Relaxed structures: F-43m SiGe(110) on R-3m KNdTe2(10-14)

6 cells of SiGe(110) on 3 of KNdTe2(10-14), with [1-1-1] along [20-2-1]; the film is strained by +1.8% and +1.2% in the plane and −0.7% along its normal. The learned potential PET-MAD placed the film on the substrate, for up to three pairs of terminations. DFT then relaxed up to 6 Å on each side of the interface, with the rest of the substrate held and the rest of the film rigid, and the same atoms of each slab alone.

The strained slab of F-43m SiGe(110) alone (Ge72H12Si72), relaxed in r2SCAN+rVV10:
156
Lattice="0 9.6962 0 -13.7868 0 0 0 0 36" pbc="T T F"
Ge -11.861 0.457 6.619
Ge -4.968 0.458 6.619
Ge -7.265 3.69 6.619
Ge -0.372 3.689 6.619
Ge -9.563 6.921 6.619
Ge -2.67 6.922 6.619
Si -7.059 1.409 7.36
Si -0.166 1.408 7.36
Si -9.357 4.64 7.359
Si -2.464 4.64 7.36
Si -11.655 7.872 7.36
Si -4.762 7.872 7.36
Si -10.853 1.145 8.736
Si -3.96 1.145 8.736
Si -13.151 4.377 8.736
Si -6.258 4.377 8.736
Si -8.556 7.609 8.735
Si -1.662 7.609 8.736
Ge -8.59 0.318 8.777
Ge -1.696 0.318 8.778
Ge -10.888 3.55 8.778
Ge -3.995 3.55 8.777
Ge -13.186 6.782 8.778
Ge -6.293 6.782 8.777
Ge -11.976 0.36 10.713
Ge -5.083 0.361 10.713
Si -7.369 1.173 10.718
Si -0.476 1.173 10.719
Ge -7.381 3.593 10.713
Ge -0.487 3.593 10.713
Si -9.668 4.405 10.718
Si -2.774 4.405 10.718
Ge -9.678 6.825 10.713
Ge -2.785 6.825 10.713
Si -11.965 7.636 10.718
Si -5.072 7.637 10.718
Ge -8.541 0.354 12.666
Ge -1.647 0.354 12.666
Si -10.824 1.168 12.666
Si -3.931 1.168 12.666
Ge -10.838 3.586 12.666
Ge -3.945 3.586 12.666
Si -13.122 4.4 12.666
Si -6.229 4.4 12.666
Ge -13.136 6.818 12.666
Ge -6.243 6.818 12.666
Si -8.526 7.632 12.666
Si -1.633 7.632 12.666
Ge -11.987 0.354 14.608
Ge -5.094 0.354 14.608
Si -7.378 1.168 14.607
Si -0.484 1.168 14.607
Ge -7.392 3.586 14.608
Ge -0.498 3.586 14.608
Si -9.675 4.4 14.607
Si -2.782 4.4 14.607
Ge -9.69 6.818 14.608
Ge -2.796 6.818 14.608
Si -11.973 7.632 14.607
Si -5.08 7.632 14.607
Ge -8.541 0.354 16.549
Ge -1.647 0.354 16.549
Si -10.824 1.168 16.549
Si -3.931 1.168 16.549
Ge -10.838 3.586 16.549
Ge -3.945 3.586 16.549
Si -13.122 4.4 16.549
Si -6.229 4.4 16.549
Ge -13.136 6.818 16.549
Ge -6.243 6.818 16.549
Si -8.526 7.632 16.549
Si -1.633 7.632 16.549
Ge -11.987 0.354 18.49
Ge -5.094 0.354 18.49
Si -7.378 1.168 18.49
Si -0.484 1.168 18.49
Ge -7.392 3.586 18.49
Ge -0.498 3.586 18.49
Si -9.675 4.4 18.49
Si -2.782 4.4 18.49
Ge -9.69 6.818 18.49
Ge -2.796 6.818 18.49
Si -11.973 7.632 18.49
Si -5.08 7.632 18.49
Ge -8.541 0.354 20.432
Ge -1.647 0.354 20.432
Si -10.824 1.168 20.431
Si -3.931 1.168 20.431
Ge -10.838 3.586 20.432
Ge -3.945 3.586 20.432
Si -13.122 4.4 20.431
Si -6.229 4.4 20.431
Ge -13.136 6.818 20.432
Ge -6.243 6.818 20.432
Si -8.526 7.632 20.431
Si -1.633 7.632 20.431
Ge -11.987 0.354 22.373
Ge -5.094 0.354 22.373
Si -7.378 1.168 22.373
Si -0.484 1.168 22.373
Ge -7.392 3.586 22.373
Ge -0.498 3.586 22.373
Si -9.675 4.4 22.373
Si -2.782 4.4 22.373
Ge -9.69 6.818 22.373
Ge -2.796 6.818 22.373
Si -11.973 7.632 22.373
Si -5.08 7.632 22.373
Ge -8.535 0.352 24.312
Ge -1.641 0.352 24.312
Si -10.82 1.165 24.313
Si -3.927 1.165 24.313
Ge -10.832 3.584 24.312
Ge -3.939 3.584 24.312
Si -13.118 4.397 24.313
Si -6.225 4.397 24.313
Ge -13.13 6.816 24.312
Ge -6.237 6.816 24.312
Si -8.522 7.63 24.313
Si -1.629 7.63 24.313
Ge -11.981 0.348 26.25
Ge -5.088 0.348 26.25
Si -7.365 1.167 26.252
Si -0.471 1.167 26.252
Ge -7.386 3.58 26.25
Ge -0.492 3.58 26.25
Si -9.662 4.399 26.252
Si -2.769 4.399 26.252
Ge -9.684 6.812 26.25
Ge -2.79 6.812 26.25
Si -11.96 7.631 26.252
Si -5.067 7.631 26.252
Ge -8.554 0.334 28.143
Ge -1.66 0.334 28.143
Ge -10.851 3.566 28.143
Ge -3.958 3.566 28.143
Ge -13.149 6.798 28.143
Ge -6.256 6.798 28.143
Si -10.797 1.174 28.157
Si -3.904 1.174 28.157
Si -13.095 4.406 28.157
Si -6.202 4.406 28.157
Si -8.499 7.638 28.157
Si -1.606 7.638 28.157
H -11.485 0.686 29.39
H -4.591 0.686 29.39
H -7.857 0.836 29.42
H -0.964 0.836 29.42
H -13.782 3.918 29.39
H -6.889 3.918 29.39
H -10.155 4.068 29.42
H -3.262 4.068 29.42
H -9.187 7.15 29.39
H -2.293 7.15 29.39
H -12.453 7.3 29.42
H -5.559 7.3 29.42
